Relaxed structures from a DFT study of interstitial Al at the Si core of the basal 90° Shockley partial in SiC (P63mc)

They can include metastable forms and reference structures, such as a clean host or a free molecule. Learned potentials proposed many of the starting structures, and made any amorphous part.

The defect in the dipole's cell (AlC448Si448, charge -1), relaxed in r2SCAN:
897
Lattice="19.5527 -20.1928 -1.5565 17.7566 20.1928 1.5522 0 0 12.3107" pbc="T T T"
Si 8.97 -2.387 -0.183
C 8.888 -5.507 -0.063
Si 30.476 -2.112 -0.074
C 17.593 -17.962 -0.021
Si 19.38 -17.338 -0.014
C 19.462 -15.445 -0.014
Si 15.946 -14.792 -0.016
Si 21.248 -14.817 -0.013
C 15.975 -12.902 -0.014
C 21.287 -12.915 -0.013
Si 14.209 -12.275 -0.015
Si 19.514 -12.283 -0.013
Si 24.855 -12.301 -0.019
C 14.204 -10.402 -0.014
C 19.521 -10.392 -0.011
C 24.868 -10.391 -0.012
Si 12.427 -9.794 -0.016
Si 17.741 -9.763 -0.011
Si 28.439 -9.762 -0.019
Si 23.085 -9.745 -0.01
C 12.407 -7.92 -0.019
C 17.715 -7.872 -0.008
C 23.076 -7.836 -0.004
C 28.458 -7.843 -0.016
Si 8.882 -7.357 -0.036
Si 14.166 -7.284 -0.012
Si 19.484 -7.237 -0.005
Si 24.861 -7.184 -0.001
Si 30.251 -7.213 -0.024
C 14.12 -5.408 -0.007
C 19.422 -5.35 -0.001
C 24.832 -5.273 0.009
C 30.296 -5.303 -0.035
Si 10.641 -4.889 -0.018
Si 5.414 -4.814 -0.022
Si 15.863 -4.748 -0.003
Si 21.186 -4.695 0
Si 32.114 -4.694 -0.024
Si 26.641 -4.628 0.03
C 10.646 -3.057 -0.007
C 5.497 -2.927 -0.019
C 15.754 -2.857 0.006
C 21.019 -2.805 -0.022
C 32.242 -2.792 -0.044
Si 13.973 -2.254 0.007
Si 3.8 -2.237 0.009
Si 19.222 -2.193 -0.009
C 13.766 -0.366 0.031
C 19.01 -0.308 -0.002
C 24.229 -0.264 -0.007
C 36.031 -0.301 -0.015
C 26.618 -2.712 0.094
Si 24.646 -2.097 0.078
C 4.063 -0.343 0.069
Si 5.936 0.246 0.121
Si 11.978 0.229 0.072
Si 27.196 0.574 0.296
Si 9.399 0.205 1.203
C 8.072 -3.03 1.364
C 8.962 2.097 1.414
C 20.242 -17.976 1.529
C 22.124 -15.461 1.527
C 16.814 -15.43 1.522
Si 18.59 -14.805 1.524
Si 23.923 -14.844 1.521
C 13.328 -12.884 1.523
C 18.626 -12.909 1.525
C 23.956 -12.933 1.521
Si 16.858 -12.28 1.524
Si 22.181 -12.287 1.526
C 11.548 -10.415 1.524
C 16.859 -10.397 1.526
C 22.192 -10.386 1.529
C 27.543 -10.405 1.522
Si 9.771 -9.813 1.521
Si 15.082 -9.777 1.526
Si 20.407 -9.757 1.529
Si 25.763 -9.743 1.528
C 9.763 -7.947 1.51
C 15.057 -7.894 1.526
C 20.385 -7.861 1.534
C 25.77 -7.821 1.534
Si 11.526 -7.329 1.525
Si 16.818 -7.256 1.531
Si 22.162 -7.217 1.536
Si 27.568 -7.195 1.526
C 6.259 -5.458 1.515
C 11.504 -5.467 1.53
C 16.759 -5.371 1.536
C 22.103 -5.331 1.542
C 27.599 -5.3 1.523
Si 8.03 -4.879 1.458
Si 13.235 -4.788 1.532
Si 18.512 -4.722 1.538
Si 23.876 -4.656 1.546
Si 29.432 -4.67 1.518
C 2.902 -2.87 1.539
C 13.156 -2.897 1.545
C 18.381 -2.829 1.54
C 23.618 -2.792 1.49
C 29.637 -2.78 1.469
Si 6.376 -2.358 1.526
Si 11.388 -2.311 1.528
Si 16.586 -2.213 1.547
Si 21.841 -2.16 1.522
Si 27.893 -2.164 1.511
Si 33.161 -2.174 1.514
C 1.358 -0.314 1.546
C 21.606 -0.274 1.538
C 33.388 -0.279 1.488
Si 19.836 0.339 1.541
Si 35.182 0.339 1.516
Si 29.975 0.4 1.48
Si 25.137 0.464 1.47
C 3.359 2.198 1.548
C 19.686 2.233 1.545
C 30.107 2.296 1.536
Si 5.185 2.801 1.543
Si 10.745 2.759 1.517
Si 16.136 2.825 1.549
Si 21.43 2.888 1.543
Si 31.875 2.897 1.53
C 5.25 4.702 1.535
C 10.683 4.662 1.532
C 16.057 4.716 1.545
C 21.377 4.769 1.541
C 31.932 4.784 1.535
Si 7.057 5.313 1.509
Si 12.465 5.317 1.541
Si 17.829 5.359 1.545
Si 23.138 5.4 1.548
Si 28.425 5.452 1.537
C 7.078 7.234 1.527
C 12.443 7.227 1.541
C 17.795 7.255 1.544
C 23.115 7.282 1.545
C 28.426 7.319 1.537
Si 10.656 7.855 1.538
Si 16.012 7.871 1.544
Si 21.339 7.887 1.543
Si 26.649 7.908 1.543
C 10.664 9.769 1.54
C 16.01 9.766 1.544
C 21.33 9.766 1.542
C 26.643 9.771 1.536
Si 14.234 10.402 1.543
Si 19.56 10.396 1.543
Si 24.867 10.378 1.539
C 24.866 12.247 1.534
C 14.262 12.307 1.544
C 19.577 12.287 1.543
Si 16.05 12.929 1.544
Si 21.352 12.898 1.541
C 16.114 14.823 1.545
C 21.397 14.78 1.542
Si 17.907 15.45 1.546
Si 16.283 17.996 1.544
C 11.145 -0.421 1.594
C 16.361 -0.327 1.563
Si 3.161 0.306 1.565
Si 14.549 0.286 1.587
C 14.365 2.18 1.553
C 24.917 2.352 1.573
Si 26.659 2.973 1.571
C 26.664 4.84 1.564
C 18.028 17.347 1.551
C 28.225 -0.236 1.651
C 6.747 -0.522 1.757
C 8.276 -0.527 2.473
Si 8.807 -2.358 2.907
Al 26.123 -1.189 2.907
Si 8.882 -7.344 3.044
C 8.877 -5.483 3.02
C 30.848 -0.248 2.995
Si 32.588 0.362 3.041
Si 7.94 2.723 2.972
C 7.953 4.645 3.026
C 17.588 -17.961 3.059
Si 19.376 -17.337 3.065
C 19.459 -15.444 3.064
Si 15.953 -14.782 3.062
Si 21.246 -14.817 3.064
C 15.978 -12.897 3.064
C 21.285 -12.915 3.064
Si 14.208 -12.28 3.064
Si 19.513 -12.284 3.065
Si 24.857 -12.303 3.058
C 14.205 -10.407 3.065
C 19.519 -10.394 3.067
C 24.87 -10.392 3.065
Si 12.43 -9.799 3.062
Si 17.739 -9.766 3.067
Si 28.439 -9.759 3.064
Si 23.089 -9.742 3.067
C 12.414 -7.93 3.059
C 17.712 -7.875 3.07
C 23.083 -7.83 3.072
C 28.455 -7.837 3.073
Si 14.168 -7.285 3.064
Si 19.48 -7.24 3.072
Si 24.871 -7.164 3.073
Si 30.248 -7.211 3.073
C 14.124 -5.408 3.067
C 19.415 -5.353 3.078
C 30.293 -5.295 3.08
C 24.856 -5.232 3.078
Si 5.414 -4.819 3.064
Si 10.615 -4.834 3.05
Si 15.863 -4.745 3.075
Si 21.178 -4.705 3.079
Si 32.118 -4.699 3.07
Si 26.722 -4.614 3.065
C 5.502 -2.941 3.072
C 10.571 -2.938 3.058
C 15.751 -2.852 3.085
C 21.02 -2.814 3.086
C 27.157 -2.839 3.069
C 32.246 -2.805 3.073
Si 3.794 -2.246 3.079
Si 13.965 -2.247 3.09
Si 19.22 -2.19 3.086
Si 30.492 -2.117 3.059
Si 24.081 -1.997 3.097
C 13.68 -0.364 3.145
C 3.979 -0.347 3.107
C 18.995 -0.304 3.085
C 36.022 -0.3 3.068
C 24.075 -0.102 3.099
Si 5.769 0.243 3.144
Si 0.518 0.324 3.088
Si 17.211 0.316 3.094
Si 22.364 0.428 3.097
C 6.07 2.134 3.066
C 11.651 2.121 3.088
C 17.043 2.21 3.088
C 22.271 2.306 3.093
C 32.726 2.257 3.066
C 27.537 2.383 3.121
Si 2.494 2.836 3.09
Si 13.441 2.785 3.093
Si 18.798 2.851 3.087
Si 24.032 2.915 3.09
Si 34.497 2.873 3.069
Si 29.29 2.998 3.072
C 13.37 4.683 3.083
C 18.726 4.738 3.085
C 24.015 4.797 3.098
C 29.305 4.849 3.072
Si 9.757 5.283 3.066
Si 15.15 5.338 3.085
Si 20.488 5.382 3.085
Si 25.773 5.433 3.095
Si 31.074 5.434 3.073
C 9.758 7.21 3.075
C 15.12 7.241 3.083
C 20.457 7.269 3.084
C 25.766 7.304 3.086
Si 7.979 7.869 3.069
Si 13.333 7.861 3.082
Si 18.68 7.881 3.083
Si 23.991 7.898 3.083
Si 29.309 7.913 3.077
C 13.337 9.766 3.082
C 18.673 9.768 3.082
C 23.983 9.767 3.078
Si 11.559 10.418 3.08
Si 16.901 10.4 3.082
Si 22.212 10.388 3.08
C 11.582 12.339 3.082
C 16.926 12.298 3.083
C 22.22 12.269 3.079
Si 13.379 12.949 3.081
Si 18.707 12.918 3.083
Si 23.992 12.865 3.073
C 13.436 14.849 3.08
C 18.765 14.808 3.084
Si 20.549 15.428 3.083
Si 15.244 15.467 3.083
C 15.366 17.365 3.082
Si 18.928 17.981 3.091
Si 11.808 0.22 3.189
Si 27.9 0.587 3.381
Si 8.338 0.215 4.293
C 8.058 -3.009 4.496
Si 29.988 0.527 4.458
C 8.792 2.083 4.503
C 20.241 -17.975 4.603
Si 22.044 -17.354 4.608
C 22.124 -15.459 4.601
C 16.81 -15.433 4.601
Si 18.588 -14.807 4.604
Si 23.922 -14.843 4.596
C 13.321 -12.895 4.602
C 18.625 -12.911 4.604
C 23.956 -12.932 4.597
Si 16.857 -12.281 4.604
Si 22.181 -12.287 4.601
C 11.548 -10.416 4.6
C 16.858 -10.398 4.606
C 22.192 -10.386 4.604
C 27.542 -10.407 4.6
Si 9.772 -9.814 4.596
Si 15.082 -9.776 4.604
Si 20.407 -9.757 4.606
Si 25.763 -9.743 4.603
C 9.764 -7.95 4.583
C 15.056 -7.893 4.605
C 20.386 -7.86 4.61
C 25.768 -7.82 4.61
Si 11.525 -7.326 4.589
Si 16.817 -7.255 4.609
Si 22.162 -7.217 4.61
Si 27.561 -7.186 4.62
C 6.26 -5.465 4.596
C 11.502 -5.461 4.583
C 16.758 -5.371 4.614
C 22.105 -5.33 4.616
C 27.57 -5.276 4.639
Si 8.022 -4.87 4.556
Si 13.241 -4.799 4.606
Si 18.51 -4.722 4.618
Si 23.881 -4.66 4.618
Si 29.38 -4.621 4.612
C 2.905 -2.865 4.619
C 13.171 -2.919 4.617
C 18.378 -2.829 4.629
C 29.493 -2.65 4.649
Si 11.407 -2.364 4.628
Si 6.38 -2.299 4.608
Si 16.586 -2.213 4.627
Si 33.171 -2.174 4.608
C 1.373 -0.314 4.637
C 16.374 -0.327 4.635
C 21.564 -0.278 4.635
C 33.388 -0.281 4.597
Si 14.573 0.289 4.647
Si 19.81 0.337 4.638
Si 35.179 0.34 4.61
Si 24.963 0.441 4.615
C 3.374 2.192 4.632
C 14.38 2.183 4.628
C 19.677 2.233 4.633
C 24.929 2.313 4.635
C 30.15 2.382 4.604
Si 10.676 2.687 4.6
Si 5.205 2.787 4.626
Si 16.143 2.828 4.628
Si 21.418 2.892 4.631
Si 31.9 2.932 4.606
Si 26.659 2.962 4.65
C 10.651 4.622 4.611
C 5.258 4.692 4.614
C 16.061 4.718 4.624
C 21.372 4.772 4.633
C 26.658 4.825 4.637
C 31.945 4.806 4.611
Si 7.064 5.3 4.588
Si 12.448 5.298 4.618
Si 17.831 5.361 4.626
Si 23.13 5.415 4.626
Si 28.422 5.438 4.62
C 7.081 7.226 4.604
C 12.435 7.217 4.619
C 17.796 7.256 4.623
C 23.11 7.291 4.623
C 28.425 7.309 4.617
Si 10.653 7.856 4.615
Si 16.012 7.872 4.622
Si 21.336 7.891 4.624
Si 26.649 7.906 4.62
C 10.663 9.771 4.618
C 16.01 9.767 4.621
C 21.328 9.768 4.62
C 26.643 9.768 4.613
Si 14.234 10.405 4.62
Si 19.559 10.397 4.621
Si 24.869 10.379 4.616
C 14.261 12.311 4.621
C 19.576 12.287 4.621
C 24.868 12.251 4.611
Si 16.05 12.931 4.621
Si 21.351 12.897 4.619
C 16.113 14.825 4.622
C 21.396 14.778 4.62
Si 17.907 15.452 4.624
C 18.026 17.35 4.629
Si 16.279 17.996 4.625
C 23.631 -2.794 4.705
Si 21.835 -2.16 4.651
Si 27.602 -2.169 4.707
C 6.594 -0.401 4.686
C 26.839 -0.278 4.664
Si 3.189 0.301 4.664
C 11.014 -0.534 4.838
C 9.475 -0.555 5.515
Si 8.97 -2.387 5.971
C 17.592 -17.963 6.134
Si 19.38 -17.338 6.141
C 19.461 -15.445 6.141
Si 15.941 -14.796 6.138
Si 21.248 -14.818 6.142
C 15.971 -12.905 6.141
C 21.286 -12.915 6.141
Si 14.205 -12.279 6.139
Si 19.514 -12.284 6.143
Si 24.855 -12.302 6.135
C 14.203 -10.405 6.141
C 19.52 -10.393 6.145
C 24.867 -10.391 6.141
Si 12.427 -9.795 6.139
Si 17.741 -9.764 6.144
Si 28.439 -9.762 6.142
Si 23.085 -9.746 6.145
C 12.407 -7.92 6.136
C 17.714 -7.873 6.147
C 23.075 -7.838 6.149
Si 8.882 -7.357 6.119
Si 14.166 -7.284 6.144
Si 19.483 -7.238 6.149
Si 24.86 -7.189 6.149
Si 30.25 -7.212 6.141
C 8.888 -5.507 6.092
C 14.12 -5.407 6.149
C 30.293 -5.3 6.139
Si 10.641 -4.889 6.137
Si 5.414 -4.814 6.133
Si 32.112 -4.694 6.146
C 10.646 -3.057 6.148
C 5.498 -2.927 6.135
C 32.231 -2.79 6.15
C 24.188 -0.258 6.129
C 36.032 -0.302 6.143
C 30.685 -0.218 6.069
Si 22.431 0.356 6.146
Si 32.523 0.372 6.115
C 11.677 2.123 6.144
C 32.712 2.257 6.145
Si 7.951 2.726 6.09
C 7.957 4.648 6.125
Si 9.757 5.286 6.145
Si 7.978 7.868 6.147
C 28.457 -7.842 6.152
C 19.419 -5.351 6.156
C 24.828 -5.279 6.157
Si 15.863 -4.748 6.155
Si 21.181 -4.698 6.158
Si 26.631 -4.634 6.177
C 15.753 -2.856 6.166
C 21.009 -2.808 6.191
C 26.594 -2.699 6.211
Si 13.973 -2.253 6.165
Si 3.801 -2.237 6.164
Si 19.213 -2.192 6.18
Si 24.616 -2.116 6.157
Si 30.464 -2.111 6.152
C 13.765 -0.365 6.189
C 4.063 -0.343 6.224
C 18.991 -0.307 6.187
Si 11.978 0.23 6.229
Si 0.514 0.326 6.163
Si 17.2 0.315 6.186
C 6.1 2.143 6.182
C 17.042 2.209 6.174
C 22.321 2.257 6.157
C 27.505 2.322 6.191
Si 13.453 2.796 6.158
Si 18.799 2.848 6.173
Si 24.045 2.941 6.163
Si 29.264 2.93 6.154
Si 34.491 2.869 6.151
C 13.375 4.69 6.159
C 18.726 4.737 6.169
C 24.018 4.807 6.162
C 29.29 4.808 6.157
Si 15.153 5.341 6.161
Si 20.488 5.382 6.171
Si 25.778 5.433 6.172
Si 31.061 5.417 6.151
C 9.759 7.213 6.152
C 15.122 7.242 6.16
C 20.457 7.27 6.166
C 25.768 7.303 6.162
Si 13.334 7.86 6.157
Si 18.68 7.881 6.163
Si 23.992 7.898 6.161
Si 29.308 7.913 6.154
C 13.338 9.764 6.158
C 18.673 9.768 6.161
C 23.984 9.766 6.156
Si 11.561 10.413 6.158
Si 16.901 10.4 6.16
Si 22.213 10.388 6.158
C 11.587 12.328 6.162
C 16.926 12.298 6.16
C 22.22 12.268 6.157
Si 13.381 12.947 6.163
Si 18.707 12.919 6.16
Si 23.993 12.862 6.152
C 13.441 14.845 6.165
C 18.766 14.809 6.162
Si 20.549 15.43 6.161
Si 15.246 15.466 6.164
C 15.371 17.363 6.167
Si 18.93 17.982 6.172
Si 5.936 0.246 6.276
Si 27.135 0.502 6.471
Si 9.398 0.205 7.358
C 8.072 -3.029 7.519
Si 8.03 -4.879 7.612
C 33.388 -0.281 7.647
Si 25.059 0.522 7.571
C 8.961 2.097 7.569
C 20.243 -17.976 7.683
C 22.124 -15.461 7.682
C 16.812 -15.431 7.676
Si 18.589 -14.805 7.679
Si 23.923 -14.844 7.676
C 13.327 -12.886 7.679
C 18.626 -12.909 7.68
C 23.956 -12.933 7.676
Si 16.858 -12.28 7.679
Si 22.181 -12.288 7.68
C 11.548 -10.415 7.678
C 16.859 -10.397 7.681
C 22.192 -10.388 7.683
C 27.542 -10.408 7.678
Si 9.771 -9.813 7.676
Si 15.082 -9.777 7.68
Si 20.409 -9.755 7.684
Si 25.763 -9.747 7.681
C 9.762 -7.947 7.665
C 15.058 -7.895 7.681
C 20.389 -7.856 7.688
C 25.767 -7.826 7.687
Si 11.526 -7.329 7.68
Si 16.818 -7.256 7.686
Si 22.166 -7.215 7.689
Si 27.559 -7.188 7.69
C 6.26 -5.458 7.67
C 11.503 -5.467 7.685
C 16.759 -5.372 7.693
C 22.113 -5.322 7.694
C 27.571 -5.272 7.7
Si 13.233 -4.788 7.687
Si 18.512 -4.723 7.697
Si 23.892 -4.665 7.697
Si 29.405 -4.661 7.684
C 2.905 -2.871 7.694
C 13.153 -2.898 7.701
C 18.374 -2.833 7.714
C 23.772 -2.772 7.705
C 29.486 -2.764 7.683
Si 6.376 -2.358 7.68
Si 11.386 -2.311 7.683
Si 16.582 -2.215 7.712
Si 21.916 -2.168 7.704
Si 33.161 -2.175 7.683
Si 27.68 -2.101 7.747
C 11.143 -0.421 7.75
C 1.36 -0.314 7.701
C 16.357 -0.329 7.731
C 21.664 -0.286 7.712
Si 3.162 0.306 7.72
Si 14.546 0.286 7.748
Si 19.864 0.331 7.714
Si 35.182 0.338 7.673
Si 29.939 0.39 7.654
C 3.36 2.198 7.703
C 14.365 2.18 7.712
C 19.707 2.226 7.708
C 30.086 2.284 7.695
C 24.904 2.377 7.706
Si 5.185 2.801 7.698
Si 10.744 2.759 7.672
Si 16.136 2.825 7.71
Si 21.455 2.867 7.707
Si 31.862 2.891 7.686
Si 26.66 2.97 7.738
C 5.251 4.702 7.69
C 10.683 4.662 7.687
C 16.057 4.716 7.704
C 21.386 4.753 7.707
C 26.664 4.831 7.715
C 31.923 4.777 7.69
Si 7.057 5.313 7.664
Si 12.464 5.318 7.697
Si 17.828 5.359 7.705
Si 23.14 5.402 7.711
Si 28.424 5.447 7.694
C 7.078 7.234 7.682
C 12.443 7.227 7.697
C 17.794 7.254 7.702
C 23.115 7.282 7.703
C 28.425 7.314 7.692
Si 10.655 7.855 7.693
Si 16.011 7.872 7.7
Si 21.339 7.888 7.702
Si 26.65 7.908 7.698
C 10.663 9.77 7.697
C 16.01 9.766 7.699
C 21.33 9.766 7.698
C 26.643 9.771 7.691
Si 14.234 10.402 7.699
Si 19.561 10.396 7.699
Si 24.868 10.378 7.694
C 24.866 12.247 7.689
C 14.263 12.307 7.7
C 19.578 12.287 7.698
Si 16.05 12.929 7.7
Si 21.352 12.898 7.696
C 16.114 14.823 7.702
C 21.397 14.78 7.696
Si 17.907 15.45 7.703
C 18.028 17.347 7.708
Si 16.283 17.996 7.705
C 28.164 -0.245 7.828
C 6.746 -0.522 7.913
C 8.275 -0.527 8.628
Si 8.806 -2.358 9.062
C 30.835 -0.252 9.148
Si 7.939 2.722 9.127
C 17.588 -17.961 9.212
Si 19.376 -17.337 9.219
C 19.459 -15.444 9.218
Si 15.954 -14.781 9.216
Si 21.246 -14.816 9.219
C 15.98 -12.896 9.219
C 21.285 -12.915 9.219
Si 14.21 -12.277 9.219
Si 19.513 -12.283 9.22
Si 24.857 -12.304 9.213
C 14.206 -10.405 9.219
C 19.52 -10.391 9.223
C 24.869 -10.392 9.22
Si 12.43 -9.799 9.217
Si 17.741 -9.764 9.222
Si 28.437 -9.76 9.219
Si 23.086 -9.747 9.223
C 12.413 -7.93 9.214
C 17.716 -7.872 9.225
C 23.077 -7.837 9.227
C 28.453 -7.835 9.227
Si 8.882 -7.344 9.2
Si 14.167 -7.286 9.219
Si 19.486 -7.236 9.228
Si 24.862 -7.189 9.228
Si 30.247 -7.209 9.228
C 8.877 -5.483 9.175
C 14.122 -5.409 9.222
C 19.426 -5.347 9.233
C 24.835 -5.283 9.232
C 30.285 -5.295 9.234
Si 5.415 -4.819 9.219
Si 10.614 -4.834 9.205
Si 15.861 -4.747 9.231
Si 21.194 -4.698 9.237
Si 32.11 -4.699 9.225
Si 26.632 -4.621 9.228
C 5.503 -2.941 9.227
C 10.569 -2.939 9.213
C 15.742 -2.855 9.242
C 21.067 -2.808 9.245
C 32.216 -2.804 9.225
C 26.585 -2.692 9.221
Si 3.796 -2.246 9.234
Si 13.959 -2.248 9.246
Si 19.244 -2.197 9.244
Si 24.679 -2.112 9.22
Si 30.439 -2.116 9.217
C 19.023 -0.312 9.246
C 36.027 -0.3 9.222
C 24.405 -0.231 9.183
Si 0.521 0.325 9.243
Si 22.546 0.36 9.228
Si 32.579 0.359 9.193
C 6.07 2.134 9.221
C 11.65 2.121 9.243
C 17.055 2.208 9.245
C 22.346 2.249 9.247
C 32.721 2.255 9.218
Si 2.495 2.836 9.245
Si 13.439 2.785 9.249
Si 18.813 2.846 9.245
Si 34.494 2.872 9.223
Si 29.277 2.99 9.233
C 7.953 4.645 9.182
C 13.369 4.683 9.239
C 18.731 4.734 9.242
C 29.301 4.845 9.228
Si 9.756 5.282 9.221
Si 15.149 5.338 9.241
Si 20.494 5.374 9.244
Si 31.071 5.431 9.23
C 9.758 7.21 9.231
C 15.119 7.241 9.239
C 20.46 7.264 9.24
C 25.769 7.305 9.239
Si 7.978 7.867 9.225
Si 13.332 7.861 9.238
Si 18.682 7.879 9.239
Si 23.993 7.898 9.24
Si 29.31 7.913 9.232
C 13.337 9.766 9.238
C 18.675 9.766 9.237
C 23.984 9.766 9.234
Si 11.559 10.417 9.237
Si 16.903 10.399 9.238
Si 22.214 10.389 9.236
C 11.583 12.337 9.241
C 16.928 12.296 9.238
C 22.22 12.27 9.235
Si 13.38 12.948 9.239
Si 18.708 12.918 9.238
Si 23.993 12.866 9.228
C 13.437 14.846 9.24
C 18.767 14.807 9.239
Si 20.55 15.428 9.238
Si 15.245 15.466 9.241
C 15.367 17.364 9.244
Si 18.931 17.981 9.246
C 13.674 -0.366 9.302
C 3.98 -0.347 9.262
Si 5.769 0.243 9.3
Si 11.805 0.22 9.346
Si 17.225 0.313 9.253
C 27.528 2.364 9.282
Si 24.071 2.919 9.268
C 24.028 4.795 9.256
Si 25.782 5.436 9.253
Si 27.882 0.543 9.556
Si 8.337 0.215 10.449
Si 29.98 0.533 10.609
C 9.763 -7.95 10.738
Si 11.525 -7.327 10.744
C 11.501 -5.461 10.738
Si 8.022 -4.87 10.712
C 8.058 -3.009 10.652
Si 33.177 -2.176 10.745
C 33.394 -0.281 10.741
C 8.791 2.083 10.659
Si 7.064 5.299 10.743
C 20.24 -17.974 10.757
Si 22.044 -17.354 10.763
C 22.123 -15.459 10.757
C 16.813 -15.431 10.755
Si 18.589 -14.805 10.758
Si 23.922 -14.843 10.751
C 13.328 -12.885 10.758
C 18.626 -12.909 10.759
C 23.956 -12.932 10.752
Si 16.859 -12.279 10.759
Si 22.181 -12.287 10.758
C 11.549 -10.414 10.756
C 16.859 -10.396 10.761
C 22.192 -10.387 10.761
C 27.541 -10.409 10.754
Si 9.772 -9.814 10.752
Si 15.083 -9.775 10.759
Si 20.41 -9.754 10.762
Si 25.763 -9.745 10.76
C 15.057 -7.892 10.76
C 20.391 -7.854 10.766
C 25.766 -7.823 10.767
Si 16.818 -7.255 10.764
Si 22.17 -7.211 10.769
Si 27.556 -7.179 10.766
C 6.26 -5.464 10.752
C 16.759 -5.372 10.768
C 22.122 -5.315 10.774
C 27.553 -5.252 10.773
Si 13.24 -4.8 10.761
Si 18.513 -4.723 10.771
Si 23.907 -4.653 10.776
Si 29.362 -4.61 10.759
C 2.907 -2.865 10.775
C 13.167 -2.92 10.774
C 18.375 -2.833 10.77
C 23.817 -2.757 10.783
C 29.38 -2.64 10.752
Si 11.405 -2.365 10.784
Si 6.38 -2.299 10.763
Si 16.585 -2.216 10.775
Si 21.942 -2.164 10.781
Si 27.398 -2.067 10.817
C 6.594 -0.401 10.842
C 1.375 -0.314 10.792
C 16.375 -0.33 10.784
C 21.685 -0.284 10.762
Si 3.189 0.301 10.82
Si 14.574 0.288 10.799
Si 19.878 0.33 10.774
Si 35.182 0.34 10.76
Si 25.129 0.381 10.806
C 3.374 2.192 10.787
C 14.381 2.182 10.781
C 19.708 2.225 10.782
C 24.962 2.281 10.799
C 30.154 2.385 10.756
Si 10.675 2.687 10.756
Si 5.205 2.787 10.782
Si 16.145 2.828 10.78
Si 21.457 2.863 10.787
Si 31.901 2.933 10.759
Si 26.677 2.973 10.817
C 10.65 4.622 10.767
C 5.258 4.692 10.77
C 16.061 4.717 10.778
C 21.386 4.752 10.781
C 26.663 4.835 10.791
C 31.947 4.808 10.766
Si 12.447 5.298 10.774
Si 17.831 5.36 10.778
Si 23.14 5.405 10.787
Si 28.428 5.444 10.779
C 7.08 7.225 10.76
C 12.434 7.217 10.774
C 17.795 7.255 10.777
C 23.113 7.285 10.779
C 28.427 7.314 10.773
Si 10.652 7.856 10.77
Si 16.013 7.872 10.776
Si 21.339 7.889 10.777
Si 26.651 7.906 10.777
C 10.661 9.77 10.773
C 16.011 9.765 10.776
C 21.33 9.767 10.775
C 26.643 9.769 10.768
Si 14.235 10.403 10.775
Si 19.56 10.396 10.776
Si 24.869 10.38 10.771
C 14.265 12.307 10.776
C 19.577 12.286 10.776
C 24.867 12.252 10.766
Si 16.052 12.929 10.776
Si 21.351 12.897 10.774
C 16.117 14.822 10.777
C 21.396 14.778 10.775
Si 17.909 15.451 10.779
C 18.033 17.349 10.783
Si 16.288 17.995 10.779
C 26.91 -0.248 10.908
C 11.011 -0.534 10.994
C 9.474 -0.555 11.671
C 30.706 -0.22 12.2
Si 7.95 2.726 12.246
Si 0.513 0.326 12.317
Si 17.21 0.314 12.323
Si 22.482 0.354 12.325
Si 32.532 0.371 12.259
C 6.1 2.143 12.338
C 11.678 2.122 12.299
C 17.045 2.208 12.32
C 22.333 2.253 12.328
C 32.717 2.258 12.296
C 27.549 2.394 12.348
Si 13.453 2.796 12.311
Si 18.803 2.846 12.317
Si 24.071 2.907 12.333
Si 34.494 2.871 12.304
Si 29.288 2.961 12.307
C 7.956 4.648 12.281
C 13.374 4.69 12.313
C 18.728 4.736 12.316
C 24.026 4.79 12.319
C 29.308 4.833 12.314
Si 9.757 5.286 12.301
Si 15.153 5.341 12.315
Si 20.49 5.38 12.315
Si 25.78 5.433 12.329
Si 31.072 5.43 12.308
C 9.758 7.212 12.308
C 15.122 7.242 12.315
C 20.457 7.268 12.314
C 25.768 7.304 12.317
Si 7.978 7.867 12.302
Si 13.334 7.86 12.312
Si 18.68 7.881 12.316
Si 23.993 7.898 12.316
Si 29.312 7.915 12.31
C 13.339 9.763 12.313
C 18.674 9.767 12.315
C 23.984 9.767 12.311
Si 11.561 10.412 12.312
Si 16.902 10.4 12.315
Si 22.213 10.388 12.313
C 11.589 12.325 12.313
C 16.927 12.297 12.316
C 22.22 12.268 12.312
Si 13.383 12.945 12.314
Si 18.708 12.918 12.316
Si 23.993 12.863 12.307
C 13.444 14.841 12.313
C 18.767 14.809 12.317
Si 20.55 15.43 12.317
Si 15.248 15.465 12.314
C 15.377 17.362 12.312
Si 18.932 17.982 12.326
